Relaxed structures: amorphous B43Si30H27 at 1.561 g/cm³

A learned potential made each cell by melting and quenching, and DFT then relaxed it at 0 K.

A cell of the glass, at a fixed density (B53H33Si37), relaxed in r2SCAN+rVV10:
123
Lattice="12.0513 0 0 0 12.0513 0 0 0 12.0513" pbc="T T T"
H 2.811 5.077 0.01
B 6.553 1.985 0.111
B 5.203 9.599 0.18
Si 11.266 8.374 0.712
B 5.133 11.231 0.7
H 5.321 4.175 0.791
Si 6.233 8.018 0.86
B 5.376 2.995 0.965
Si 6.91 0.243 1.322
B 3.896 1.845 1.328
H 2.823 2.356 1.332
Si 1.29 11.237 1.324
Si 1.484 8.933 1.433
Si 8.938 11.129 1.546
B 3.87 12.044 1.619
Si 9.073 8.701 1.695
B 6.716 2.285 1.894
H 2.853 11.331 1.934
H 3.581 6.186 2.082
H 7.678 2.898 2.241
H 0.705 0.09 2.348
H 7.784 6.28 2.324
B 7.586 7.458 2.253
B 5.313 11.594 2.533
B 5.118 2.496 2.614
H 0.641 5.808 2.95
B 4.316 0.979 2.96
B 6.065 1.106 3.092
B 3.132 6.626 3.098
B 1.994 8.017 3.119
H 4.455 8.868 3.084
H 4.908 3.376 3.384
B 9.247 9.77 3.495
B 1.437 6.41 3.606
B 9.487 11.403 3.586
B 3.643 8.208 3.721
H 11.835 10.284 3.818
H 3.602 0.937 3.913
H 9.414 0.45 4.03
Si 7.324 8.42 3.997
Si 5.768 10.2 3.997
H 6.644 1.073 4.134
H 10.235 9.129 4.194
B 10.757 10.365 4.31
H 7.127 11.229 4.347
H 2.891 4.427 4.523
B 2.744 5.609 4.512
B 0.935 7.857 4.53
H 11.843 8.161 4.522
H 5.26 6.343 4.569
B 4.12 6.728 4.579
B 2.292 9.007 4.565
H 2.191 10.2 4.572
B 8.016 10.372 4.606
B 1.386 6.391 5.377
B 3.609 8.203 5.484
H 9.196 2.389 5.585
H 4.971 3.345 5.586
H 0.565 5.745 5.942
B 3.042 6.583 5.976
B 1.935 8.021 5.995
Si 6.791 7.555 6.119
Si 5.02 9.499 6.156
Si 10.358 10.189 6.314
B 8.396 10.344 6.297
Si 8.046 2.138 6.504
Si 6.063 3.36 6.59
H 2.211 0.312 6.983
Si 8.218 11.971 7.31
Si 6.659 5.532 7.459
H 1.423 3.43 7.614
Si 7.994 8.844 7.607
Si 2.828 5.767 7.794
Si 1.551 8.718 7.854
Si 11.283 8.799 8.03
H 11.519 11.59 7.979
B 2.008 0.147 8.149
H 11.933 5.986 8.081
Si 9.604 7.178 8.054
B 1.721 4.281 8.374
Si 8.785 4.988 8.436
Si 4.926 10.715 8.354
H 0.428 2.17 8.681
Si 5.876 2.51 8.732
B 0.905 5.788 8.661
B 0.407 11.708 8.746
Si 8.281 2.696 8.782
B 1.732 10.519 8.783
B 2.028 7.195 9.048
B 1.01 1.248 9.131
Si 6.131 8.836 9.058
B 3.188 11.408 9.222
Si 5.482 6.566 9.279
Si 6.338 0.299 9.441
Si 8.735 0.414 9.487
B 2.77 1.107 9.457
B 2.99 4.438 9.588
B 3.561 6.225 9.666
Si 3.969 2.727 9.969
B 1.243 4.638 9.984
B 0.594 10.671 10.186
Si 9.161 6.315 10.302
B 1.071 6.39 10.319
B 0.143 0.331 10.376
Si 11.037 9.464 10.41
H 0.507 3.868 10.513
B 2.333 10.48 10.494
B 2.586 7.187 10.668
H 11.123 0.687 10.781
B 1.606 1.218 10.8
B 2.949 0.038 10.875
Si 7.079 7.09 10.933
B 2.522 5.472 10.974
Si 11.309 6.963 11.007
Si 6.993 9.528 11.144
Si 9.132 10.747 11.159
B 1.346 11.65 11.445
B 5.767 0.504 11.522
H 1.596 2.163 11.52
H 7.438 2.452 11.51
Si 3.029 8.887 11.595
B 4.818 2.003 11.712
B 4.107 0.42 12.017

A cell of the glass, at a fixed density (B53H33Si37), relaxed in r2SCAN+rVV10:
123
Lattice="12.0513 0 0 0 12.0513 0 0 0 12.0513" pbc="T T T"
B 11.907 5.881 0.211
H 5.226 11.317 0.242
H 8.319 10.611 0.272
B 10.321 11.994 0.254
H 11.29 2.221 0.406
B 9.047 5.909 0.481
Si 8.331 2.588 0.645
Si 3.822 7.351 0.726
B 11.531 7.48 0.74
B 9.832 7.686 0.926
Si 8.326 8.975 0.866
B 9.532 4.213 1.129
Si 2.67 9.44 1.105
H 10.323 11.807 1.431
B 11.347 4.607 1.586
Si 6.21 2.458 1.731
H 0.07 3.709 1.662
B 0.064 6.31 1.918
B 8.511 5.237 2.14
B 8.834 6.963 2.077
Si 6.557 4.702 2.159
H 3.307 0.2 2.285
H 1.203 6.427 2.259
B 10.638 7.325 2.511
Si 5.276 6.686 2.551
Si 7.203 8.173 2.704
B 9.903 4.423 2.852
H 0.437 11.232 2.887
B 11.148 5.675 3.149
B 2.721 9.942 3.055
H 10.81 8.268 3.217
B 3.024 11.637 3.272
B 9.421 5.989 3.401
H 0.979 8.223 3.429
H 9.854 3.464 3.559
H 5.266 10.312 3.688
B 1.272 10.995 3.706
B 1.561 9.105 3.969
B 4.124 10.454 4.014
H 1.865 1.595 4.26
B 2.125 0.458 4.502
B 3.309 8.962 4.495
Si 4.585 7.314 4.781
B 3.77 11.977 4.819
Si 0.16 5.626 4.88
H 4.698 0.651 4.987
Si 6.87 8.037 5.113
Si 8.619 6.456 5.181
B 0.635 9.977 5.194
H 11.563 9.603 5.368
B 0.939 11.662 5.46
B 1.955 8.946 5.638
B 3.449 10.346 5.74
H 12.031 0.237 5.774
H 3.044 4.07 6.128
B 2.579 11.931 6.105
Si 1.409 7.115 6.228
Si 10.745 6.835 6.284
H 5.992 4.194 6.505
H 4.452 10.186 6.523
B 1.728 10.447 6.511
Si 11.266 4.367 6.586
B 4.326 6.286 6.584
Si 9.089 5.004 6.937
H 2.828 0.584 7.042
B 3.542 4.755 6.972
B 5.267 4.799 7.24
B 2.753 6.313 7.43
H 9.472 2.018 7.474
Si 6.956 8.556 7.48
H 10.398 10.933 7.556
H 0.015 1.242 7.84
B 3.99 7.475 7.892
H 7.709 11.867 7.925
Si 4.742 9.322 7.963
H 4.107 2.623 8.129
Si 5.878 6.494 8.107
B 9.653 1.337 8.435
B 4.228 3.795 8.377
Si 11.792 6.998 8.413
Si 1.736 10.184 8.509
B 10.205 11.639 8.502
B 11.307 0.96 8.715
Si 0.129 4.7 8.719
B 8.511 0.064 8.776
Si 2.444 4.794 8.789
B 2.861 6.874 9.142
Si 8.807 5.255 9.233
Si 8.45 8.978 9.3
H 0.483 10.879 9.287
Si 3.732 10.926 9.418
B 4.561 7.194 9.498
H 7.795 2.455 9.639
Si 1.366 8.174 9.621
Si 9.947 7.234 9.734
B 11.595 11.637 9.702
B 8.575 1.557 9.759
B 9.061 10.821 9.811
B 10.367 2.002 9.988
Si 10.529 3.969 10.178
B 11.987 1.221 10.301
H 0.966 1.824 10.261
B 7.966 0.101 10.444
Si 4.49 3.815 10.414
H 6.801 0.019 10.696
Si 3.684 5.949 10.838
H 3.534 2.824 10.989
Si 5 8.436 10.967
B 10.578 10.754 10.955
Si 7.212 8.105 11.083
Si 7.552 5.769 11.192
H 10.909 9.612 11.179
B 11.819 11.938 11.404
B 9.108 1.109 11.51
B 9.001 11.285 11.49
H 0.852 5.661 11.63
B 10.952 1.408 11.664
B 10.476 6.709 11.652
Si 4.127 10.529 11.669
Si 6.4 3.852 11.818
B 10.495 4.91 11.966
Si 0.894 8.584 11.955
H 0.752 11.54 11.955

A cell of the glass, at a fixed density (B53H33Si37), relaxed in r2SCAN+rVV10:
123
Lattice="12.0513 0 0 0 12.0513 0 0 0 12.0513" pbc="T T T"
Si 6.93 8.306 0.034
Si 2.508 4.293 0.221
B 10.489 1.852 0.428
Si 8.387 2.265 0.545
Si 1.032 6.105 0.513
H 0.349 8.355 0.501
H 5.588 8.722 0.538
B 0.281 11.226 0.549
B 1.764 0.158 0.686
Si 9.955 8.625 0.677
B 10.943 0.129 0.928
B 11.897 2.872 1.022
H 0.232 10.084 1.146
H 2.816 11.805 1.074
Si 5.85 2.06 1.17
Si 8.459 6.945 1.344
H 2.231 8.492 1.318
H 10.013 11.554 1.321
B 1.207 1.767 1.491
B 1.231 7.863 1.51
B 11.791 8.864 1.473
B 0.482 0.209 1.889
B 11.403 1.509 1.919
Si 11.738 4.635 1.883
B 3.28 3.888 2.046
H 3.301 6.292 2.297
B 4.241 2.427 2.432
B 2.471 2.368 2.494
H 5.792 4.551 2.588
H 0.924 4.549 2.935
H 1.319 7.539 2.869
H 0.715 11.742 2.933
H 10.827 1.67 2.957
B 3.364 5.315 2.978
B 0.302 8.32 3.027
B 4.796 4.175 3.137
B 2.036 4.058 3.307
H 9.46 11.311 3.344
B 3.452 1.56 3.694
Si 8.941 6.365 3.715
H 0.762 9.227 3.672
H 3.5 0.382 3.846
Si 8.202 3.934 3.807
Si 10.454 4.276 3.886
B 4.889 2.535 4.061
H 5.893 1.903 4.226
B 2.005 2.395 4.221
Si 11.084 7.338 4.37
H 6.913 11.832 4.379
H 1.071 1.691 4.47
B 2.511 5.42 4.536
B 4.226 5.494 4.488
B 9.322 11.185 4.52
H 8.024 8.951 4.573
H 1.82 6.371 4.724
H 4.845 6.499 4.652
H 11.678 11.977 4.839
B 4.882 3.939 5.006
H 10.717 8.934 4.976
B 1.928 3.851 5.094
B 8.41 9.868 5.235
B 7.734 11.495 5.176
B 3.484 2.726 5.298
H 9.129 1.654 5.374
B 10.116 9.959 5.471
B 10.744 11.598 5.468
Si 11.984 3.905 5.668
B 9.114 0.539 5.811
Si 6.748 4.084 5.803
B 3.423 4.618 5.754
Si 7.707 6.202 5.78
H 6.928 7.423 6.122
H 3.543 2.049 6.299
Si 11.598 6.073 6.511
B 7.368 10.39 6.518
H 6.342 9.795 6.65
B 7.53 0.081 6.793
B 10.916 10.53 6.899
B 10.522 0.259 7.033
H 6.582 0.792 6.975
B 9.108 9.723 7.004
H 11.939 9.991 7.203
Si 11.359 2.254 7.31
Si 9.414 5.831 7.356
H 9.128 8.597 7.47
B 8.953 0.39 7.748
Si 3.373 5.181 7.699
B 8.089 10.957 7.984
Si 6.5 3.583 8.121
B 9.847 11.008 8.167
Si 1.097 5.595 8.38
Si 3.655 2.869 8.522
Si 1.113 3.152 8.621
Si 9.709 3.838 8.571
H 0.474 0.212 8.949
H 7.478 10.718 8.987
Si 5.279 5.377 9.099
Si 8.868 7.148 9.215
Si 9.309 1.572 9.273
B 7.925 3.073 9.472
B 0.413 0.559 10.088
Si 10.237 10.473 10.072
Si 6.863 6.85 10.204
B 0.608 2.268 10.381
Si 0.089 6.396 10.41
Si 10.549 8.179 10.444
Si 3.784 1.6 10.474
Si 10.582 4.654 10.594
B 10.959 1.402 10.663
B 7.217 2.082 10.696
H 1.872 10.669 10.692
Si 4.275 4.055 10.756
B 1.827 1.198 11.17
B 5.681 1.32 11.166
B 7.548 3.638 11.232
B 1.23 11.54 11.195
B 11.445 11.674 11.175
B 11.409 2.961 11.414
B 5.912 3.06 11.481
Si 8.472 5.374 11.493
Si 8.425 10.156 11.664
Si 7.227 0.272 11.913
B 1.164 2.776 11.94

A cell of the glass, at a fixed density (B54H34Si37), relaxed in r2SCAN+rVV10:
125
Lattice="12.0801 0 0 0 12.0801 0 0 0 12.0801" pbc="T T T"
B 0.038 10.895 0.048
B 6.598 2.001 0.127
B 8.101 1.146 0.219
H 3.931 10.109 0.208
B 9.425 3.784 0.255
B 6.787 3.714 0.478
B 2.839 10.316 0.635
Si 1.998 3.418 0.69
Si 1.175 5.649 0.723
Si 10.69 7.891 0.796
Si 8.544 9.05 0.847
B 0.695 0.171 1.031
B 0.077 9.388 1.045
H 8.046 5.858 1.073
Si 4.717 6.723 1.053
Si 0.223 2.109 1.211
B 8.154 4.691 1.324
Si 6.29 8.448 1.324
H 3.32 0.697 1.412
B 10.344 2.69 1.389
B 1.831 9.034 1.44
B 2.37 11.848 1.367
B 7.147 1.17 1.637
B 9.082 1.305 1.678
B 6.054 2.532 1.69
Si 2.552 7.144 1.846
B 11.755 10.993 1.808
Si 3.816 2.322 1.874
B 9.773 4.264 1.948
H 6.659 0.09 1.983
Si 11.168 5.908 2.096
B 6.823 3.981 2.228
B 2.47 10.421 2.383
B 0.798 9.871 2.633
B 1.143 11.615 2.62
Si 10.013 11.788 2.614
Si 5.989 10.283 2.74
Si 5.42 5.278 2.837
B 9.496 2.691 2.902
B 7.513 2.422 2.952
Si 8.408 10.101 2.966
B 8.387 4.019 3.058
Si 1.868 2.722 3.192
B 2.621 6.095 3.615
H 6.682 6.052 3.581
Si 6.484 7.63 3.595
Si 3.794 10.276 3.899
H 7.206 1.992 4.022
B 2.312 4.447 4.13
H 8.356 4.632 4.084
Si 0.795 0.749 4.219
Si 10.53 1.51 4.244
B 3.972 5.161 4.245
Si 11.906 6.814 4.314
Si 0.504 9.084 4.423
Si 4.43 8.177 4.613
Si 8.351 8.499 4.657
B 1.513 5.88 4.913
B 3.326 6.623 5.081
H 3.978 2.741 5.209
H 5.756 11.228 5.167
Si 9.581 11.795 5.246
B 3.512 3.835 5.334
Si 10.089 7.26 5.747
B 1.783 4.297 5.843
Si 11.497 10.616 5.827
Si 2.192 10.216 5.856
B 4.242 5.35 6.022
B 1.041 11.891 6.048
H 0.821 3.629 6.082
H 5.038 8.605 6.115
B 7.425 9.538 6.113
B 6.302 10.886 6.165
H 9.435 6.056 6.335
H 5.337 5.605 6.423
B 8.054 11.104 6.445
H 6.839 1.238 6.634
Si 2.342 6.104 6.837
B 3.169 4.298 6.931
B 5.854 9.254 6.853
H 1.094 0.5 7.031
B 6.898 0.143 7.1
H 7.741 7.283 7.099
Si 10.39 9.117 7.247
H 4.402 0.022 7.39
B 7.37 8.378 7.386
B 8.481 9.745 7.579
B 5.378 11.488 7.703
H 3.351 3.68 7.927
B 8.205 11.517 8.148
Si 2.927 9.33 8.15
B 5.944 8.35 8.372
B 4.904 9.764 8.37
H 9.19 0.034 8.459
H 5.464 7.266 8.463
B 6.719 0.048 8.832
B 7.548 8.903 9.019
Si 2.708 6.853 9.097
H 6.759 1.08 9.415
Si 11.215 9.072 9.377
B 5.488 11.035 9.421
B 7.316 10.64 9.594
H 11.043 0.108 9.71
H 8.218 8.207 9.728
B 6.031 9.412 9.737
Si 1.385 8.929 9.951
H 9.613 6.286 10.207
H 4.74 11.527 10.208
H 7.955 2.987 10.35
Si 0.872 6.456 10.553
Si 10.723 7.188 10.605
Si 10.817 11.033 10.614
H 5.755 8.963 10.813
H 2.059 12.026 10.866
H 10.259 1.617 11.22
Si 8.587 10.665 11.152
H 5.777 1.605 11.443
B 8.041 2.787 11.518
H 9.989 4.452 11.526
H 7.989 0.05 11.701
H 4.801 6.12 11.775
H 6.101 4.426 11.9
B 1.397 9.708 11.897
B 1.727 11.465 11.863
B 9.535 2.05 12.064

A cell of the glass, at a fixed density (B54H34Si38), relaxed in r2SCAN+rVV10:
126
Lattice="12.1479 0 0 0 12.1479 0 0 0 12.1479" pbc="T T T"
Si 11.54 2.187 0.053
Si 6.641 11.218 0.124
Si 3.538 4.086 0.524
H 10.393 7.82 0.558
B 2.968 2.102 0.656
Si 9.767 3.308 0.894
B 8.15 8.278 0.883
Si 10.082 0.658 1.324
B 4.455 1.421 1.329
B 5.648 0.259 1.401
H 2.113 7.157 1.362
H 5.798 7.395 1.378
B 7.271 9.684 1.355
H 7.281 5.146 1.458
Si 1.152 2.164 1.642
Si 2.397 5.725 1.649
B 9.89 7.993 1.624
Si 11.671 10.938 1.624
Si 6.502 2.233 1.658
B 6.726 7.979 1.837
B 8.91 9.569 1.934
H 4.735 2.456 1.968
B 8.306 7.276 2.304
Si 6.515 4.451 2.538
B 10.508 9.49 2.496
Si 0.871 4.324 2.74
Si 10.632 4.608 2.683
Si 4.239 4.771 2.705
H 3.974 11.264 2.658
B 4.558 0.162 2.752
B 9.813 6.53 2.804
H 0.024 7.589 2.816
B 7.67 10.49 2.884
Si 6.794 0.187 3.03
B 11.025 7.864 2.974
B 6.376 9.291 2.951
Si 0.311 0.459 3.071
H 5.228 9.539 3.121
B 10.509 0.995 3.441
B 7.083 7.857 3.682
B 9.099 10.053 3.838
B 8.535 6.773 3.988
H 6.204 7.255 4.226
B 10.482 9.002 4.219
Si 10.504 2.805 4.299
B 7.416 9.518 4.34
B 10.128 7.274 4.411
Si 7.551 5.024 4.535
Si 3.976 1.052 4.553
Si 3.924 3.467 4.635
Si 9.532 11.891 4.746
B 8.799 8.4 4.838
H 11.302 9.45 4.937
Si 1.621 0.645 5.016
Si 1.653 4.134 5.039
Si 7.491 0.999 5.11
H 10.69 6.676 5.275
Si 8.533 3.112 5.576
H 1.562 5.501 5.633
Si 5.858 4.187 5.826
Si 0.222 2.451 5.879
H 1.537 11.59 5.877
H 8.69 8.367 6.028
Si 6.974 10.496 6.039
H 0.399 10.04 6.238
Si 5.584 0.236 6.32
B 9.598 11.68 6.886
H 10.967 7.66 7.339
B 10.171 10.091 7.255
B 11.958 10.077 7.26
H 7.359 6.085 7.403
Si 9.543 4.043 7.51
B 8.451 10.488 7.501
H 4.259 5.904 7.625
B 11.116 11.552 7.73
H 3.793 2.794 7.817
B 6.011 3.988 7.776
B 11.013 8.71 7.889
Si 11.128 2.311 7.988
B 10.042 0.585 8.291
B 6.8 5.467 8.264
B 8.378 12.082 8.307
Si 6.461 0.747 8.518
B 4.561 3.398 8.515
B 4.884 5.329 8.473
B 0.369 11.055 8.621
H 1.384 11.683 8.567
H 8.465 3.323 8.658
H 8.743 8.233 8.728
B 9.426 9.207 8.665
H 1.288 8.642 8.842
B 0.3 9.297 8.766
B 7.362 3.928 8.879
B 6.128 2.7 8.994
B 8.447 10.602 9.269
H 6.235 7.599 9.422
B 6.09 6.42 9.527
B 11.141 11.869 9.554
B 3.858 4.382 9.75
B 10.993 8.885 9.66
H 2.663 4.323 9.812
H 4.413 10.567 9.835
B 9.33 12.018 9.828
B 7.424 5.314 9.919
H 7.487 10.219 9.865
Si 12.078 1.473 10.073
B 11.893 10.322 10.115
B 4.889 3.003 10.215
H 8.519 5.668 10.239
B 4.602 5.884 10.247
B 10.03 10.336 10.209
Si 5.326 11.645 10.316
H 10.895 7.925 10.352
B 6.604 3.768 10.603
H 3.842 6.738 10.587
B 6.136 5.571 11.072
Si 4.16 1.403 11.243
B 4.84 4.428 11.199
H 9.71 10.125 11.344
Si 1.758 0.843 11.438
Si 8.509 0.457 11.634
Si 0.823 10.731 11.804
Si 7.761 2.671 11.896
H 8.254 7.957 11.894
H 1.973 9.802 12.027
H 6.478 6.133 12.051

A cell of the glass, at a fixed density (B53H33Si37), relaxed in r2SCAN+rVV10:
123
Lattice="12.0513 0 0 0 12.0513 0 0 0 12.0513" pbc="T T T"
B 10.53 4.652 0.01
B 9.939 6.294 0.048
B 2.616 8.945 0.117
Si 4.304 7.973 0.195
B 7.709 3.8 0.283
B 7.269 5.501 0.328
B 11.818 10.614 0.471
H 10.807 11.236 0.583
H 11.346 4.273 0.797
B 8.958 4.95 0.79
B 11.906 8.862 0.768
Si 5.921 9.519 0.832
B 1.31 11.374 0.941
Si 8.548 11.25 1.013
Si 6.2 11.891 1.054
H 7.402 3.056 1.169
H 6.664 5.983 1.241
B 1.471 8.572 1.318
H 1.366 0.421 1.383
Si 10.497 7.602 1.41
B 2.356 10.069 1.524
B 0.632 9.989 1.877
H 9.076 4.964 1.986
H 1.9 7.545 1.971
Si 8.679 8.972 2.168
Si 4.86 8.144 2.464
Si 3.703 10.16 3.026
Si 9.76 0.233 3.074
H 10.97 3.612 3.147
H 1.219 1.574 3.151
Si 5.375 11.718 3.199
Si 11.525 6.756 3.395
Si 6.911 8.175 3.52
Si 1.616 7.417 3.599
Si 0.217 9.48 3.766
H 5.005 0.924 3.902
B 0.608 1.838 4.134
B 11.324 3.018 4.122
Si 9.987 9.185 4.173
B 10.981 1.295 4.354
Si 6.682 10.289 4.536
H 1.542 4.252 4.566
Si 8.797 11.111 4.748
B 0.811 3.4 4.976
H 8.941 2.728 5.259
H 7.51 5.451 5.252
Si 3.218 10.209 5.338
B 0.217 0.6 5.392
B 10.103 2.477 5.373
Si 3.014 7.851 5.447
Si 7.281 6.906 5.476
Si 0.997 10.806 5.503
B 1.401 1.899 5.736
B 11.312 3.711 5.725
Si 11.159 6.341 5.658
H 2.565 1.664 5.851
H 10.657 4.832 5.996
Si 9.433 7.878 6.129
B 10.703 1.002 6.201
H 5.74 0.918 6.282
Si 5.135 7.37 6.525
B 6.296 10.431 6.488
B 0.572 3.123 6.729
Si 1.044 7.216 6.686
B 4.577 10.671 6.822
Si 9.339 11.627 6.945
B 0.217 1.397 6.985
B 10.947 2.558 6.984
B 5.763 12.03 7.014
Si 0.567 9.434 7.317
B 5.405 9.199 7.376
H 1.12 3.796 7.551
B 7.342 11.382 7.644
Si 10.31 9.514 7.73
H 7.887 8.796 7.838
B 7.056 9.637 7.886
H 0.549 0.81 7.97
H 10.358 2.813 7.962
B 4.472 11.786 8.237
H 10.516 5.704 8.295
H 3.576 0.507 8.375
H 8.952 3.571 8.522
Si 4.103 6.56 8.471
B 4.231 10.019 8.452
H 8.02 6.773 8.642
B 6.162 0.163 8.739
H 6.544 4.492 8.664
Si 1.892 6.692 8.776
Si 2.407 9.215 8.904
B 5.792 9.44 9.058
H 6.353 1.234 9.199
B 7.006 10.735 9.31
B 10.064 5.553 9.399
B 8.902 4.175 9.54
B 8.336 6.106 9.592
B 5.235 10.976 9.645
B 7.191 4.637 9.662
H 5.991 8.482 9.866
H 11.302 3.367 9.961
Si 10.321 8.966 10.059
H 7.514 2.188 10.343
B 10.522 4.165 10.374
Si 5.325 7.04 10.396
B 9.776 6.956 10.456
H 0.719 11.947 10.497
B 7.73 3.31 10.652
B 6.931 5.98 10.725
Si 8.551 10.445 10.735
B 11.049 5.782 10.817
B 1.757 9.552 10.768
Si 0.908 6.349 10.898
B 12.028 9.486 11.145
B 6.467 4.382 11.245
H 5.316 4.079 11.348
B 0.937 11.058 11.259
H 1.808 5.342 11.539
B 8.301 6.739 11.467
Si 4.575 11.15 11.519
B 9.304 3.443 11.557
B 1.079 8.186 11.7
H 9.672 2.345 11.869
B 2.592 10.7 11.933
Si 7.849 8.62 12.001
